Relaxed crystal structures

Ba2AuIn3 (Cm), relaxed in r2SCAN:
{"group": "Cm", "cell": {"a": 11.936, "b": 5.065, "c": 8.398, "beta": 132.63}, "sites": [["Ba", "2a", 0, 0, 0], ["Ba", "2a", 0.0992, 0, 0.6064], ["Au", "2a", 0.3846, 0, 0.5894], ["In", "2a", 0.388, 0, 0.2086], ["In", "2a", 0.7057, 0, 0.0204], ["In", "2a", 0.7246, 0, 0.4076]]}

Ba3Ga4 (Immm), relaxed in r2SCAN:
{"group": "Immm", "cell": {"a": 4.458, "b": 5.116, "c": 20.091}, "sites": [["Ba", "2a", 0, 0, 0], ["Ba", "4j", 0.5, 0, 0.1822], ["Ga", "4i", 0, 0, 0.4351], ["Ga", "4j", 0.5, 0, 0.3716]]}

CaAuTl (Cmcm), relaxed in r2SCAN:
{"group": "Cmcm", "cell": {"a": 3.77, "b": 17.722, "c": 4.581}, "sites": [["Ca", "4c", 0, 0.0952, 0.25], ["Au", "4c", 0, 0.4531, 0.25], ["Tl", "4c", 0, 0.289, 0.25]]}

CaAuTl (Pnma), relaxed in r2SCAN:
{"group": "Pnma", "cell": {"a": 7.277, "b": 4.721, "c": 8.643}, "sites": [["Ca", "4c", 0.0228, 0.25, 0.6942], ["Au", "4c", 0.2591, 0.25, 0.3897], ["Tl", "4c", 0.1722, 0.25, 0.0681]]}
